Relaxed structures: BaPbF6

In BaPbF6, every Ba atom was replaced by Ca, Sr or Cd. Each began in the structure of BaPbF6, and the atoms and the lattice relaxed within its symmetry.

BaPbF6 (R-3), relaxed in PBEsol (GPAW):
{"group": "R-3", "cell": {"a": 7.453, "c": 7.487}, "sites": [["Ba", "3a", 0, 0, 0], ["F", "18f", 0.0617, 0.2383, 0.6782], ["Pb", "3b", 0, 0, 0.5]]}

BaPbF6 (R-3), relaxed in r2SCAN+D3(BJ) (VASP):
{"group": "R-3", "cell": {"a": 7.388, "c": 7.477}, "sites": [["Ba", "3a", 0, 0, 0], ["F", "18f", 0.0538, 0.2388, 0.6794], ["Pb", "3b", 0, 0, 0.5]]}

CaPbF6 (R-3), unstable to distortion according to a learned potential, relaxed in r2SCAN (VASP):
{"group": "R-3", "cell": {"a": 6.938, "c": 7.193}, "sites": [["Ca", "3a", 0, 0, 0], ["F", "18f", 0.0534, 0.246, 0.6935], ["Pb", "3b", 0, 0, 0.5]]}

CaPbF6 (R-3), unstable to distortion according to a learned potential, relaxed in PBEsol (GPAW):
{"group": "R-3", "cell": {"a": 6.966, "c": 7.173}, "sites": [["Ca", "3a", 0, 0, 0], ["F", "18f", 0.056, 0.2456, 0.6932], ["Pb", "3b", 0, 0, 0.5]]}

CaPbF6 (R-3), unstable to distortion according to a learned potential, relaxed in r2SCAN+D3(BJ) (VASP):
{"group": "R-3", "cell": {"a": 6.893, "c": 7.15}, "sites": [["Ca", "3a", 0, 0, 0], ["F", "18f", 0.0502, 0.246, 0.6961], ["Pb", "3b", 0, 0, 0.5]]}

SrPbF6 (R-3), relaxed in r2SCAN (VASP):
{"group": "R-3", "cell": {"a": 7.157, "c": 7.304}, "sites": [["F", "18f", 0.0552, 0.2424, 0.6873], ["Pb", "3b", 0, 0, 0.5], ["Sr", "3a", 0, 0, 0]]}

SrPbF6 (R-3), relaxed in PBEsol (GPAW):
{"group": "R-3", "cell": {"a": 7.177, "c": 7.283}, "sites": [["F", "18f", 0.0586, 0.2424, 0.6871], ["Pb", "3b", 0, 0, 0.5], ["Sr", "3a", 0, 0, 0]]}

SrPbF6 (R-3), relaxed in r2SCAN+D3(BJ) (VASP):
{"group": "R-3", "cell": {"a": 7.117, "c": 7.268}, "sites": [["F", "18f", 0.0522, 0.2427, 0.6892], ["Pb", "3b", 0, 0, 0.5], ["Sr", "3a", 0, 0, 0]]}

CdPbF6 (R-3), unstable to distortion according to a learned potential, relaxed in r2SCAN (VASP):
{"group": "R-3", "cell": {"a": 6.832, "c": 7.199}, "sites": [["Cd", "3a", 0, 0, 0], ["F", "18f", 0.0538, 0.25, 0.6934], ["Pb", "3b", 0, 0, 0.5]]}

CdPbF6 (R-3), unstable to distortion according to a learned potential, relaxed in PBEsol (GPAW):
{"group": "R-3", "cell": {"a": 6.835, "c": 7.204}, "sites": [["Cd", "3a", 0, 0, 0], ["F", "18f", 0.0566, 0.2511, 0.6921], ["Pb", "3b", 0, 0, 0.5]]}

CdPbF6 (R-3), unstable to distortion according to a learned potential, relaxed in r2SCAN+D3(BJ) (VASP):
{"group": "R-3", "cell": {"a": 6.795, "c": 7.156}, "sites": [["Cd", "3a", 0, 0, 0], ["F", "18f", 0.0504, 0.2499, 0.696], ["Pb", "3b", 0, 0, 0.5]]}

SrPbF6 (R-3), held on the lattice of BaPbF6, relaxed in r2SCAN (VASP):
{"group": "R-3", "cell": {"a": 7.428, "c": 7.512}, "sites": [["F", "18f", 0.0731, 0.2419, 0.6802], ["Pb", "3b", 0, 0, 0.5], ["Sr", "3a", 0, 0, 0]]}

SrPbF6 (R-3), held on the lattice of BaPbF6, relaxed in PBEsol (GPAW):
{"group": "R-3", "cell": {"a": 7.453, "c": 7.487}, "sites": [["F", "18f", 0.0805, 0.2421, 0.6804], ["Pb", "3b", 0, 0, 0.5], ["Sr", "3a", 0, 0, 0]]}

SrPbF6 (R-3), held on the lattice of BaPbF6, relaxed in r2SCAN+D3(BJ) (VASP):
{"group": "R-3", "cell": {"a": 7.388, "c": 7.478}, "sites": [["F", "18f", 0.0684, 0.242, 0.6819], ["Pb", "3b", 0, 0, 0.5], ["Sr", "3a", 0, 0, 0]]}
